Relaxed structures from a DFT study of a C vacancy near the interface of SiO2 on 4H-SiC(1-100)

They can include metastable forms and reference structures, such as a clean host or a free molecule. Learned potentials proposed many of the starting structures, and made any amorphous part.

A periodic cell (C79H4O69Si112, charge -3, net moment 1 μB), relaxed in r2SCAN:
264
Lattice="12.3112 0 0 0 10.0772 0 -0.1149 0.7693 25.09" pbc="T T T"
Si 4.491 5.311 0.223
Si 7.565 5.287 0.199
C 1.421 7.206 0.231
C 4.541 7.208 0.232
H 3.001 10.051 0.21
Si 10.668 5.179 0.326
Si 1.425 5.317 0.314
C 10.597 7.072 0.3
C 7.592 7.066 0.41
C 6.019 4.593 1.073
C 9.101 4.572 1.138
Si 6.122 7.756 1.143
Si 12.173 7.782 1.127
Si 6.041 2.721 1.168
Si 9.117 2.736 1.245
Si 12.236 2.685 1.177
Si 2.98 2.813 1.156
C 12.236 4.574 1.169
C 2.972 4.703 1.206
Si 9.055 7.747 1.166
Si 2.995 7.785 1.153
C 2.987 9.656 1.235
C 6.104 9.666 1.231
C 9.131 9.671 1.222
C 12.175 9.665 1.208
Si 1.441 0.221 2.064
Si 4.54 0.225 2.071
Si 7.605 0.215 2.13
Si 10.658 0.205 2.114
C 1.474 2.118 2.061
C 4.494 2.128 2.053
C 7.57 2.116 2.117
C 10.687 2.106 2.085
Si 12.22 5.232 2.942
Si 6.054 5.261 2.891
Si 9.122 5.258 2.908
C 12.211 7.134 2.917
Si 2.987 5.282 2.967
C 9.153 7.149 2.978
C 2.983 7.17 2.95
C 6.041 7.153 2.965
Si 4.514 2.745 3.848
Si 10.686 2.734 3.838
C 4.526 4.631 3.831
C 7.594 4.627 3.815
C 10.674 4.62 3.823
Si 1.44 7.781 3.824
Si 4.528 7.786 3.844
Si 7.601 7.765 3.838
Si 10.682 7.757 3.84
Si 1.465 2.738 3.855
Si 7.585 2.743 3.877
C 1.448 4.627 3.851
C 10.685 9.649 3.877
C 1.448 9.671 3.85
C 4.531 9.676 3.86
C 7.605 9.661 3.894
Si 12.225 0.209 4.74
C 9.152 2.104 4.732
C 12.224 2.107 4.724
Si 2.999 0.215 4.758
Si 6.058 0.218 4.772
Si 9.151 0.205 4.754
C 3.006 2.114 4.779
C 6.028 2.116 4.786
Si 10.691 5.25 5.597
Si 1.442 5.27 5.614
Si 4.537 5.273 5.597
Si 7.624 5.275 5.583
C 10.704 7.138 5.623
C 1.447 7.158 5.614
C 4.532 7.161 5.625
C 7.63 7.158 5.619
Si 9.17 2.726 6.493
Si 12.222 2.727 6.488
C 9.164 4.615 6.485
C 12.218 4.615 6.504
C 2.977 4.673 6.488
C 6.099 4.678 6.455
Si 3.002 7.767 6.519
Si 6.084 7.77 6.508
Si 9.167 7.763 6.503
Si 12.23 7.762 6.514
C 9.174 9.65 6.528
C 12.233 9.649 6.519
C 2.998 9.65 6.531
C 6.079 9.651 6.535
Si 2.979 2.804 6.553
Si 6.079 2.814 6.562
C 1.419 2.091 7.367
C 7.651 2.09 7.357
C 10.707 2.102 7.407
Si 1.462 10.277 7.394
Si 7.627 10.278 7.387
Si 10.709 10.28 7.411
Si 4.542 10.267 7.507
Si 6.075 5.229 8.236
Si 3.025 5.222 8.287
Si 9.171 5.227 8.263
Si 12.227 5.224 8.285
C 3.012 7.112 8.298
C 6.115 7.115 8.271
C 9.182 7.12 8.282
C 12.237 7.117 8.301
Si 4.569 2.497 8.608
Si 1.458 2.68 9.127
Si 7.624 2.689 9.113
C 4.571 4.553 9.11
C 7.621 4.583 9.091
Si 10.719 2.709 9.191
C 1.451 4.575 9.152
C 10.694 4.6 9.218
Si 1.477 7.734 9.167
Si 4.586 7.675 9.181
Si 7.644 7.74 9.16
Si 10.701 7.743 9.192
C 4.561 9.504 9.214
C 1.46 9.614 9.174
C 7.657 9.617 9.159
C 10.728 9.633 9.194
C 3.046 2.002 9.816
C 6.054 2.021 9.858
C 9.168 2.066 10.023
Si 3.032 10.195 10.015
Si 6.094 10.228 9.996
C 12.262 2.087 10.12
Si -0.047 10.261 10.102
Si 9.187 10.263 10.055
Si 7.623 5.212 10.829
Si 4.618 5.149 10.92
Si 1.46 5.211 10.91
C 1.492 7.104 10.946
C 7.663 7.11 10.949
Si 10.694 5.241 11.021
C 4.643 7.043 10.96
C 10.694 7.136 11.006
Si 3.045 2.659 11.521
Si 6.027 2.641 11.607
C 3.009 4.548 11.721
Si 9.185 2.663 11.784
C 6.182 4.507 11.82
C 9.099 4.539 11.765
Si -0.046 7.745 11.823
Si 3.093 7.659 11.783
Si 6.15 7.759 11.842
C 3.054 9.53 11.81
C 6.123 9.634 11.772
Si -0.03 2.731 11.927
C 12.243 4.629 11.935
Si 9.158 7.797 11.877
C -0.03 9.606 11.91
C 9.208 9.674 11.851
C 4.505 2.057 12.531
C 1.616 2.017 12.62
C 7.564 2.084 12.583
Si 4.579 10.249 12.637
C 10.712 2.07 12.724
Si 1.572 10.188 12.716
Si 7.625 10.299 12.666
Si 10.752 10.274 12.807
O 8.664 4.908 13.137
O 3.239 6.897 13.25
O 12.232 7.084 13.329
Si 2.979 5.294 13.425
Si 7.115 4.404 13.48
O 6.38 7.473 13.481
O 8.974 7.54 13.514
Si 0.076 5.484 13.614
H 10.639 2.465 13.747
O 7.251 2.792 13.839
O 2.143 2.498 13.914
Si 3.787 2.75 14.065
H 4.618 9.829 14.055
O 1.557 5.197 14.187
O 7.608 9.704 14.193
O 4.019 4.377 14.283
Si 7.659 8.073 14.342
O 1.782 9.695 14.261
O 10.864 9.827 14.39
O 6.669 5.092 14.838
O 11.387 5.093 14.821
O 4.261 2.067 15.429
Si 1.848 8.98 15.716
O 2.857 7.703 15.863
O 7.697 7.798 15.936
Si 11.252 9.375 15.904
O 0.315 8.512 15.985
O 11.1 3.054 16.399
Si 11.385 4.651 16.376
Si 6.187 5.153 16.372
O 5.179 6.417 16.437
O 10.055 8.547 16.561
O 2.365 10.078 16.804
O 11.521 0.571 16.856
Si 4.261 2.833 16.856
O 5.545 3.78 16.931
Si 4.124 7.538 16.898
O 3.009 3.848 17
O 4.739 9.063 17.036
O 0.509 4.891 17.131
O 7.52 5.22 17.235
O 10.197 5.393 17.151
Si 8.596 8.318 17.226
Si 11.765 2.018 17.453
O 1.02 2.38 17.649
Si 3.708 10.147 17.741
Si 1.614 3.885 17.794
O 4.25 1.594 17.894
O 7.992 9.663 17.915
Si 8.855 5.508 18.057
O 8.736 7.121 18.342
O 3.583 7.135 18.364
O 11.135 2.255 18.91
O 8.936 4.389 19.229
O 3.417 9.611 19.23
O 1.956 4.267 19.323
O 9.865 9.828 19.544
Si 8.256 10.198 19.475
O 8.088 1.782 19.71
Si 3.779 8.074 19.709
O 0.006 8.398 19.986
O 5.258 7.972 20.234
Si 8.65 3.215 20.358
O 7.266 9.373 20.419
Si 11.403 2.232 20.516
Si 11.091 9.375 20.513
O 2.544 7.624 20.66
Si 1.338 4.42 20.816
O 0.63 5.88 20.88
O 11.768 0.719 20.962
O 0.266 3.225 20.991
Si 0.967 7.475 20.96
O 10.021 2.787 21.122
O 6.924 6.457 21.232
Si 6.587 8.102 21.386
O 7.806 4.005 21.506
O 10.404 8.507 21.628
O 2.505 4.197 21.945
Si 7.824 5.513 22.192
O 9.324 6.194 22.271
O 0.693 7.968 22.475
O 7.925 8.358 22.5
O 5.468 8.261 22.615
Si 9.403 7.8 22.66
O 2.935 9.033 23.195
Si 2.737 4.545 23.514
Si 1.395 8.827 23.643
Si 4.488 8.905 23.668
O 0.705 10.323 23.699
O 7.345 5.422 23.753
O 4.069 5.456 23.795
O 4.947 10.487 23.776
O 7.599 0.877 23.912
O 10.437 0.892 23.905
O 1.425 5.437 23.901
H 10.656 5.486 24.025
O 10.292 8.18 23.993
Si 6.131 1.099 24.619
Si 11.924 1.061 24.583
Si 9.014 1.203 24.647
O 2.823 3.293 24.591
O 5.91 2.715 24.798
O 12.174 2.681 24.786
O 9.014 2.83 24.849

A periodic cell (C79H4O69Si112, charge -2), relaxed in r2SCAN:
264
Lattice="12.3112 0 0 0 10.0772 0 -0.1149 0.7693 25.09" pbc="T T T"
Si 7.605 5.149 0.203
Si 4.513 5.265 0.185
C 7.745 7.055 0.208
C 1.47 7.174 0.239
C 4.591 7.181 0.156
H 3.026 10.021 0.172
Si 1.456 5.282 0.319
Si 10.716 5.129 0.369
C 10.723 7.022 0.378
Si 3.006 2.768 1.123
C 9.124 4.523 1.147
C 6.056 4.561 1.055
Si 3.04 7.754 1.142
Si 6.149 7.758 1.069
Si 12.261 2.641 1.157
Si 6.076 2.673 1.156
C 12.274 4.527 1.173
C 3.013 4.665 1.179
Si 9.195 7.743 1.212
Si 12.26 7.751 1.193
C 3.027 9.621 1.195
C 6.153 9.639 1.165
C 9.173 9.637 1.188
C 12.212 9.629 1.191
Si 9.144 2.678 1.265
Si 1.482 0.192 2.041
Si 4.577 0.194 2.035
C 1.494 2.082 2.004
C 4.527 2.09 1.992
Si 7.644 0.174 2.114
Si 10.704 0.174 2.11
C 7.595 2.068 2.111
C 10.716 2.069 2.083
Si 6.088 5.195 2.899
Si 9.146 5.187 2.948
C 3.04 7.126 2.916
C 6.138 7.097 2.855
C 12.269 7.094 2.942
Si 3.03 5.237 2.957
Si 12.259 5.193 2.958
C 9.194 7.086 2.953
Si 1.481 2.703 3.802
Si 4.553 2.682 3.816
C 1.486 4.595 3.835
C 4.563 4.584 3.81
C 7.61 4.561 3.824
C 10.704 4.577 3.824
Si 1.501 7.749 3.825
Si 4.593 7.745 3.791
Si 7.653 7.709 3.833
Si 10.733 7.719 3.847
C 1.488 9.633 3.81
C 4.583 9.623 3.799
Si 7.569 2.671 3.917
Si 10.704 2.689 3.857
C 7.66 9.597 3.852
C 10.724 9.609 3.858
C 2.99 2.076 4.633
Si 3.042 0.193 4.696
Si 6.112 0.173 4.729
Si 9.186 0.166 4.75
Si 12.274 0.182 4.723
C 9.166 2.06 4.737
C 12.258 2.077 4.703
C 6.022 2.038 4.766
Si 1.487 5.248 5.615
Si 4.581 5.226 5.602
Si 7.6 5.156 5.629
Si 10.713 5.206 5.612
C 1.504 7.14 5.597
C 4.602 7.122 5.562
C 7.678 7.058 5.591
C 10.747 7.102 5.615
Si 3.158 2.773 6.393
Si -0.011 2.706 6.479
Si 9.142 2.674 6.524
C 6.054 4.564 6.505
C 9.184 4.568 6.497
C 12.259 4.596 6.495
C 3.012 4.668 6.477
Si 6.155 7.705 6.47
Si 9.204 7.723 6.492
Si -0.025 7.752 6.497
Si 3.077 7.759 6.472
C 6.196 9.54 6.456
C -0.012 9.639 6.497
C 3.077 9.638 6.465
C 9.228 9.61 6.51
Si 5.579 2.543 6.781
C 1.563 2.097 7.321
Si 4.699 10.289 7.304
C 7.624 2.038 7.393
C 10.76 2.087 7.392
Si 1.554 10.283 7.351
Si 7.678 10.261 7.375
Si 10.763 10.268 7.391
Si 6.126 5.226 8.236
Si -0.031 5.23 8.276
Si 3.083 5.245 8.275
Si 9.21 5.215 8.268
C -0.015 7.126 8.285
C 3.088 7.14 8.266
C 6.174 7.117 8.255
C 9.229 7.112 8.275
Si 4.772 2.788 9
Si 1.557 2.708 9.081
Si 7.687 2.685 9.118
C 1.516 4.601 9.141
C 7.668 4.587 9.111
Si 4.658 7.749 9.137
Si 1.545 7.761 9.138
C 1.539 9.646 9.14
C 4.647 9.62 9.114
Si 10.781 2.712 9.175
C 10.748 4.607 9.21
C 4.63 4.67 9.221
Si 7.694 7.75 9.156
Si 10.751 7.751 9.176
C 7.708 9.623 9.159
C 10.783 9.639 9.175
C 3.155 2.071 9.822
C 6.179 2.072 10.032
C 9.24 2.084 10.04
Si 3.12 10.252 9.961
Si 6.161 10.28 9.999
Si 9.24 10.28 10.043
C 0.039 2.107 10.079
Si 0.014 10.281 10.059
Si 7.671 5.234 10.848
Si 1.518 5.247 10.9
C 1.548 7.139 10.924
Si 4.677 5.255 10.994
Si 10.743 5.263 11.009
C 4.696 7.14 10.95
C 7.707 7.134 10.951
C 10.739 7.156 10.994
Si 3.108 2.712 11.54
Si 6.117 2.686 11.736
C 3.062 4.6 11.744
Si 9.247 2.694 11.8
C 9.154 4.57 11.783
Si 3.14 7.718 11.767
Si 0.001 7.771 11.797
Si 6.202 7.816 11.837
C 3.108 9.59 11.774
C 6.176 9.685 11.78
C 9.25 9.701 11.846
Si 0.028 2.762 11.884
C 6.238 4.563 11.887
C -0.014 4.658 11.917
Si 9.202 7.822 11.875
C 0.012 9.634 11.87
C 1.658 2.064 12.587
C 4.55 2.101 12.586
Si 1.603 10.241 12.649
Si 4.622 10.288 12.64
C 7.649 2.133 12.673
C 10.788 2.097 12.707
Si 7.681 10.344 12.686
Si 10.795 10.303 12.772
O 8.74 4.956 13.162
O 3.281 6.94 13.233
O -0.043 7.112 13.309
Si 3.004 5.343 13.44
Si 7.196 4.461 13.53
O 6.409 7.501 13.477
O 9.008 7.571 13.52
Si 0.107 5.511 13.596
H 10.741 2.488 13.732
O 2.14 2.54 13.899
O 7.365 2.857 13.933
Si 3.778 2.789 14.09
H 4.635 9.837 14.051
O 1.581 5.253 14.204
O 7.646 9.727 14.208
O 1.735 9.754 14.202
O 4.02 4.416 14.33
Si 7.684 8.097 14.334
O 10.843 9.847 14.361
O 11.4 5.099 14.792
O 6.701 5.143 14.886
O 4.178 2.09 15.476
Si 1.771 9.027 15.632
O 2.804 7.77 15.725
O 7.674 7.81 15.936
Si 11.202 9.423 15.878
O 0.253 8.536 15.952
Si 11.327 4.691 16.347
O 11.021 3.101 16.45
Si 6.111 5.18 16.378
O 5.077 6.431 16.447
O 9.977 8.687 16.607
O 2.283 10.12 16.736
O 11.528 0.62 16.808
Si 3.992 7.552 16.814
Si 4.184 2.86 16.892
O 5.476 3.802 16.943
O 2.945 3.886 17.084
O 0.428 4.945 17.146
O 10.095 5.447 17.058
O 4.63 9.05 17.093
Si 8.525 8.357 17.235
O 7.381 5.297 17.333
Si 11.7 2.043 17.467
O 0.936 2.44 17.718
Si 3.586 10.174 17.707
Si 1.525 3.948 17.831
O 4.164 1.6 17.924
Si 8.794 5.543 18.017
O 7.783 9.639 17.961
O 3.249 7.127 18.201
O 8.706 7.155 18.351
O 11.029 2.151 18.928
O 8.91 4.37 19.154
O 3.182 9.616 19.18
O 1.81 4.353 19.368
Si 3.329 8.034 19.544
Si 8.015 10.207 19.498
O 9.59 9.807 19.625
O 7.885 1.794 19.776
O 4.812 7.79 20.13
Si 8.557 3.256 20.317
O 11.693 8.173 20.335
Si 11.277 2.168 20.531
O 2.079 7.621 20.455
O 7.007 9.32 20.469
Si 10.669 9.382 20.75
Si 1.203 4.355 20.868
O 11.536 0.651 21.045
O 0.196 3.095 21.001
O 0.381 5.75 21.043
O 9.899 2.793 21.101
Si 0.607 7.358 21.066
Si 6.096 8.073 21.071
O 6.915 6.676 21.234
O 7.769 4.186 21.424
O 2.429 4.16 21.936
O 9.672 8.971 21.942
Si 7.787 5.652 22.166
O 9.229 6.43 22.324
O 5.462 8.343 22.522
O 0.609 7.907 22.567
Si 9.365 7.886 23.073
O 2.916 8.965 23.117
Si 2.725 4.511 23.497
Si 4.454 8.922 23.63
O 4.077 5.42 23.749
O 7.306 5.465 23.71
Si 1.387 8.791 23.661
O 0.737 10.3 23.681
O 4.951 10.487 23.739
O 7.627 0.879 23.86
O 10.46 0.861 23.889
O 1.434 5.423 23.897
O 7.983 8.221 23.896
H 10.643 5.487 24.045
O 10.642 8.112 24.045
Si 11.95 1.029 24.573
Si 6.157 1.104 24.572
Si 9.042 1.191 24.622
O 2.834 3.255 24.551
O 5.957 2.715 24.752
O 12.169 2.651 24.755
O 9.036 2.811 24.843

A periodic cell (C79H4O69Si112, charge -2), relaxed in r2SCAN:
264
Lattice="12.3112 0 0 0 10.0772 0 -0.1149 0.7693 25.09" pbc="T T T"
Si 7.629 5.182 0.206
Si 4.537 5.297 0.194
C 7.765 7.09 0.216
C 1.499 7.204 0.248
C 4.613 7.213 0.166
H 3.05 10.061 0.199
Si 1.488 5.312 0.33
Si 10.756 5.162 0.366
C 10.749 7.057 0.382
C 6.08 4.597 1.066
C 9.159 4.561 1.137
Si 6.168 7.795 1.08
Si -0.001 2.671 1.186
Si 6.096 2.712 1.179
Si 3.04 2.804 1.161
C -0.003 4.556 1.181
C 3.043 4.7 1.197
Si 3.064 7.788 1.154
Si 9.219 7.78 1.213
Si 12.289 7.782 1.201
C 3.054 9.656 1.219
C 6.17 9.677 1.184
C 9.194 9.675 1.198
C 12.245 9.661 1.21
Si 9.182 2.717 1.257
Si 1.513 0.221 2.074
Si 4.598 0.23 2.066
Si 7.665 0.215 2.124
Si 10.73 0.207 2.116
C 1.543 2.112 2.064
C 4.558 2.127 2.051
C 7.629 2.111 2.107
C 10.749 2.101 2.077
Si 6.114 5.24 2.902
Si 9.184 5.233 2.931
C 6.154 7.141 2.868
C 12.294 7.124 2.948
C 3.061 7.164 2.932
Si 12.293 5.221 2.962
Si 3.054 5.274 2.971
C 9.211 7.131 2.954
Si 10.748 2.723 3.844
C 1.516 4.619 3.845
C 4.591 4.626 3.82
C 7.652 4.616 3.806
C 10.734 4.612 3.815
Si 1.52 7.78 3.845
Si 4.608 7.783 3.814
Si 7.67 7.768 3.833
Si 10.754 7.752 3.849
C 1.514 9.666 3.842
C 4.601 9.669 3.835
Si 1.539 2.729 3.877
Si 4.576 2.734 3.877
Si 7.637 2.727 3.892
C 10.742 9.64 3.861
C 7.665 9.655 3.869
Si 12.287 0.205 4.741
C 9.212 2.098 4.719
C 12.282 2.1 4.713
Si 3.062 0.218 4.76
Si 6.119 0.22 4.771
Si 9.209 0.201 4.752
C 3.068 2.111 4.791
C 6.096 2.111 4.787
Si 10.742 5.242 5.604
Si 1.502 5.265 5.618
Si 4.592 5.258 5.605
Si 7.671 5.265 5.589
C 10.751 7.13 5.608
C 1.503 7.154 5.606
C 4.603 7.154 5.585
C 7.685 7.15 5.59
C 6.157 4.671 6.44
Si 9.228 2.718 6.497
Si 12.265 2.72 6.491
C 9.214 4.609 6.473
C 12.266 4.611 6.489
C 3.022 4.675 6.47
Si -0.03 7.759 6.507
Si 3.061 7.765 6.505
Si 6.14 7.768 6.496
Si 9.215 7.76 6.496
C 3.049 9.642 6.511
C 6.137 9.642 6.513
C 9.223 9.641 6.509
C 12.278 9.64 6.503
Si 3.033 2.782 6.633
Si 6.143 2.784 6.625
C 1.427 2.082 7.358
C 7.742 2.081 7.35
C 10.753 2.099 7.394
Si 1.507 10.278 7.384
Si 7.679 10.279 7.38
Si 10.754 10.28 7.4
Si 4.593 10.283 7.475
Si 6.111 5.223 8.225
C 6.159 7.115 8.249
Si 3.071 5.218 8.271
Si 9.207 5.222 8.259
Si 12.267 5.219 8.279
C -0.038 7.112 8.284
C 3.054 7.114 8.273
C 9.218 7.115 8.265
Si 4.597 2.497 8.447
Si 1.497 2.667 9.12
Si 7.656 2.678 9.111
C 1.49 4.569 9.134
C 4.609 4.57 9.089
C 7.658 4.578 9.079
Si 1.516 7.734 9.147
Si 7.679 7.741 9.146
C 7.693 9.614 9.144
Si 10.753 2.706 9.184
C 10.729 4.598 9.207
Si 4.625 7.681 9.158
Si 10.735 7.742 9.178
C 4.598 9.512 9.184
C 1.493 9.609 9.155
C 10.758 9.631 9.175
C 3.075 1.992 9.807
C 6.09 2.018 9.847
C 9.206 2.067 10.02
Si 3.068 10.206 9.993
Si 6.125 10.243 9.978
Si 9.216 10.265 10.041
C -0.023 2.086 10.105
Si -0.02 10.261 10.078
Si 7.646 5.209 10.817
Si 4.644 5.148 10.892
Si 1.49 5.207 10.892
C 4.668 7.046 10.935
C 1.519 7.1 10.926
C 7.688 7.109 10.934
Si 10.717 5.24 11.011
C 10.717 7.134 10.992
Si 3.071 2.652 11.493
Si 6.051 2.635 11.582
C 3.038 4.543 11.703
Si 9.207 2.666 11.781
C 6.202 4.506 11.803
C 9.119 4.542 11.765
Si -0.021 7.742 11.802
Si 3.12 7.657 11.761
Si 6.168 7.761 11.816
C 3.074 9.527 11.793
C 6.142 9.634 11.756
C 9.223 9.673 11.835
Si -0.008 2.73 11.906
C -0.045 4.628 11.918
Si 9.177 7.797 11.865
C -0.021 9.604 11.88
C 4.527 2.056 12.527
C 1.634 2.024 12.591
C 7.582 2.09 12.581
Si 4.596 10.248 12.62
Si 7.639 10.306 12.649
C 10.738 2.07 12.715
Si 1.577 10.201 12.66
Si 10.761 10.275 12.779
O 8.671 4.914 13.136
O 3.269 6.885 13.226
O -0.057 7.083 13.313
Si 2.998 5.285 13.401
Si 7.118 4.403 13.462
O 6.385 7.469 13.46
O 8.982 7.543 13.509
Si 0.098 5.48 13.591
H 10.669 2.46 13.74
O 7.27 2.796 13.841
O 2.143 2.485 13.897
Si 3.783 2.74 14.047
H 4.627 9.823 14.04
O 1.575 5.197 14.175
O 1.7 9.714 14.214
O 7.617 9.707 14.18
O 4.016 4.366 14.291
Si 7.656 8.078 14.313
O 10.82 9.818 14.369
O 6.633 5.088 14.821
O 11.402 5.084 14.803
O 4.196 2.06 15.443
Si 1.754 8.988 15.641
O 2.785 7.727 15.736
O 7.65 7.807 15.92
Si 11.186 9.401 15.886
O 0.234 8.508 15.974
Si 6.11 5.139 16.333
Si 11.347 4.679 16.359
O 5.08 6.394 16.44
O 11.031 3.091 16.457
O 9.958 8.668 16.617
O 2.28 10.084 16.735
O 11.515 0.604 16.812
Si 3.991 7.512 16.806
Si 4.196 2.825 16.861
O 5.486 3.77 16.932
O 2.957 3.847 17.079
O 10.135 5.445 17.094
O 4.632 9.012 17.07
O 0.454 4.922 17.15
O 7.427 5.247 17.227
Si 8.498 8.343 17.224
Si 11.705 2.026 17.469
O 0.944 2.414 17.728
Si 3.596 10.143 17.686
Si 1.545 3.918 17.836
O 4.182 1.565 17.893
Si 8.791 5.524 17.991
O 7.777 9.632 17.963
O 3.27 7.097 18.209
O 8.657 7.131 18.333
O 11.036 2.15 18.932
O 8.876 4.364 19.145
O 3.205 9.597 19.168
O 1.83 4.329 19.376
Si 3.347 8.02 19.541
Si 8.024 10.202 19.496
O 9.599 9.796 19.619
O 7.895 1.788 19.786
O 4.825 7.78 20.142
Si 8.56 3.257 20.319
O 11.704 8.171 20.355
Si 11.287 2.174 20.532
O 2.095 7.624 20.46
O 7.019 9.319 20.474
Si 10.679 9.386 20.75
Si 1.225 4.349 20.877
O 11.543 0.655 21.046
O 0.207 3.097 21.014
O 9.911 2.806 21.099
O 0.41 5.751 21.056
Si 0.627 7.361 21.077
Si 6.108 8.076 21.077
O 6.928 6.682 21.249
O 7.789 4.192 21.44
O 9.679 8.994 21.947
O 2.444 4.155 21.96
Si 7.805 5.661 22.175
O 9.243 6.448 22.341
O 5.48 8.363 22.529
O 0.637 7.918 22.578
Si 9.376 7.91 23.079
O 2.94 8.995 23.124
Si 2.75 4.525 23.515
Si 4.477 8.95 23.635
O 7.321 5.485 23.721
Si 1.411 8.813 23.666
O 0.76 10.322 23.691
O 4.1 5.44 23.762
O 4.976 10.514 23.75
O 7.645 0.92 23.88
O 10.494 0.903 23.911
O 1.464 5.444 23.912
O 7.995 8.254 23.902
H 10.697 5.522 24.042
O 10.655 8.145 24.049
Si 6.171 1.138 24.59
Si 11.988 1.06 24.591
Si 9.067 1.228 24.631
O 2.868 3.282 24.591
O -0.073 2.677 24.785
O 5.955 2.747 24.779
O 9.063 2.851 24.838
